Relaxed structures from a DFT study of the aqueous cleavage of the Si-O bond of SiF3-OSi(NH2)3 (a cluster model of silicon oxynitride) by HF with H3O⁺; 3 further explicit waters, its parts already together

They can include metastable forms and fragments. Learned potentials proposed many of the starting structures.

The reactants' complex (4 F, 16 H, 3 N, 5 O and 2 Si atoms, charge +1, singlet), relaxed in B3LYP-D4 in a continuum of water:
30
pbc="F F F"
N 1.389 0.618 2.064
Si 1.457 0.763 0.401
N 2.943 1.305 -0.158
N 0.269 1.956 -0.311
O 0.844 -0.627 -0.228
Si 0.829 -2.122 -0.739
F -0.255 -3.053 -0.058
F 2.215 -2.809 -0.34
F 0.778 -2.281 -2.315
F -2.125 1.888 1.1
O -0.598 1.05 -2.874
O -1.633 -1.09 -1.478
O -0.703 -1.472 2.818
O -2.435 -0.451 0.99
H -0.398 -2.378 2.648
H 1.808 1.292 2.698
H 3.816 0.929 0.207
H 3.067 1.735 -1.073
H 0.011 1.719 -1.296
H -0.629 1.977 0.223
H -1.805 -0.88 1.627
H -1.176 1.641 -3.382
H 0.73 -0.021 2.514
H 0.091 0.771 -3.499
H -2.153 -0.724 0.072
H -2.216 -1.638 -2.023
H 0.629 2.918 -0.312
H -1.098 -1.507 3.703
H -1.371 -0.325 -2.043
H -2.28 0.818 1.067

The products' complex (4 F, 16 H, 3 N, 5 O and 2 Si atoms, charge +1, singlet), relaxed in B3LYP-D4 in a continuum of water:
30
pbc="F F F"
N -0.197 1.125 0.678
Si -1.053 0.4 -0.756
N -0.978 1.326 -2.136
N -0.032 -1.056 -1.031
O -2.545 0.05 -0.314
Si 3.21 1.112 -1.569
F 3.975 1.462 -3.028
F 2.44 0.762 -0.081
F 2.724 2.664 -1.427
F 4.641 0.73 -0.889
O -0.713 -0.521 2.893
O 2.226 -0.031 -2.278
O 0.711 -2.272 1.333
O -3.326 -0.776 2.074
H -0.512 2.087 0.865
H 0.83 1.169 0.521
H -0.154 1.369 -2.732
H -1.655 2.057 -2.345
H 0.862 -0.791 -1.521
H 0.239 -1.569 -0.142
H -2.841 -0.264 0.59
H 0.22 -1.745 2.007
H -0.346 0.58 1.567
H -4 -0.202 2.474
H 2.343 -0.155 -3.232
H -1.685 -0.649 2.793
H -0.506 -1.739 -1.637
H -0.556 -0.274 3.817
H 0.393 -3.182 1.436
H -3.717 -1.666 2.071

An intermediate (4 F, 16 H, 3 N, 5 O and 2 Si atoms, charge +1, singlet), relaxed in B3LYP-D4 in a continuum of water:
30
pbc="F F F"
N -0.189 0.955 -3.043
Si -0.305 0.731 -1.398
N 0.183 2.22 -0.453
N -2.06 0.641 -0.932
O 0.409 -0.506 -0.735
Si 2.063 -1.047 -0.521
F 2.604 0.551 -0.776
F 3.617 -1.524 -0.097
F 1.468 -2.594 -0.138
F 2.267 -1.444 -2.134
O 0.03 1.086 2.111
O 1.865 -0.624 1.337
O -2.076 -0.493 1.598
O -1 -2.894 1.023
H -0.716 1.659 -3.558
H -1.709 -1.407 1.447
H 1.182 2.415 -0.613
H 0.083 2.048 0.576
H -2.171 0.264 0.052
H -2.563 1.539 -0.976
H -0.861 -3.486 1.777
H -0.805 0.55 2.12
H 0.584 0.569 -3.583
H 2.703 -0.426 1.787
H 1.184 0.053 1.647
H -0.113 -2.782 0.618
H -2.577 -0.004 -1.545
H 0.132 1.474 2.993
H -2.893 -0.601 2.109
H -0.334 3.077 -0.692

An intermediate (4 F, 16 H, 3 N, 5 O and 2 Si atoms, charge +1, singlet), relaxed in B3LYP-D4 in a continuum of water:
30
pbc="F F F"
N -1.429 0.464 1.026
Si -0.546 1.402 -0.233
N -1.496 0.988 -1.716
N -0.539 3.049 -0.014
O 0.885 0.697 -0.284
Si 2.104 0.3 -1.352
F 3.405 1.256 -1.529
F 1.322 1.125 -2.602
F 1.991 -1.087 -2.206
F 2.908 -0.542 -0.121
O -0.991 -2.261 0.49
O 0.222 0.201 3.227
O 1.397 -1.84 1.77
O -1.04 -1.673 -2.18
H -1.481 -0.561 0.8
H -2.382 0.799 1.221
H -2.507 1.172 -1.636
H -1.164 1.519 -2.534
H 0.222 3.526 0.467
H -1.373 3.629 -0.098
H 2.004 -1.43 1.119
H -0.99 -2.014 -1.253
H -1.499 -2.993 0.873
H -0.119 -2.254 0.957
H -0.884 0.493 1.936
H 0.851 0.924 3.369
H 0.746 -0.523 2.807
H 1.901 -2.555 2.187
H -0.139 -1.766 -2.53
H -1.381 -0.047 -1.96

An intermediate (4 F, 16 H, 3 N, 5 O and 2 Si atoms, charge +1, singlet), relaxed in B3LYP-D4 in a continuum of water:
30
pbc="F F F"
N -2.956 0.851 0.039
Si -1.361 1.252 0.294
N -0.523 1.931 -1.192
N -1.345 2.707 1.397
O -0.428 0.094 0.832
Si 1.359 0.143 1.132
F 3.035 0.203 1.331
F 1.093 0.191 2.797
F 1.371 -1.563 1.175
F 1.283 1.872 1.079
O 0.786 -1.862 -1.907
O 1.563 0.141 -0.664
O -1.359 -2.209 -0.473
O 2.468 -3.343 -0.576
H -3.239 -0.091 -0.226
H 2.22 -4.26 -0.378
H -0.303 2.936 -1.167
H 0.387 1.413 -1.272
H -1.804 2.508 2.299
H -0.366 2.963 1.609
H 2.198 -2.822 0.211
H -1.052 -1.576 0.212
H -3.686 1.541 -0.129
H 1.431 -2.56 -1.558
H 2.472 0.345 -0.929
H 1.12 -0.968 -1.412
H -1.809 3.545 1.015
H -0.096 -2.077 -1.449
H -1.402 -3.072 -0.033
H -1.055 1.768 -2.057
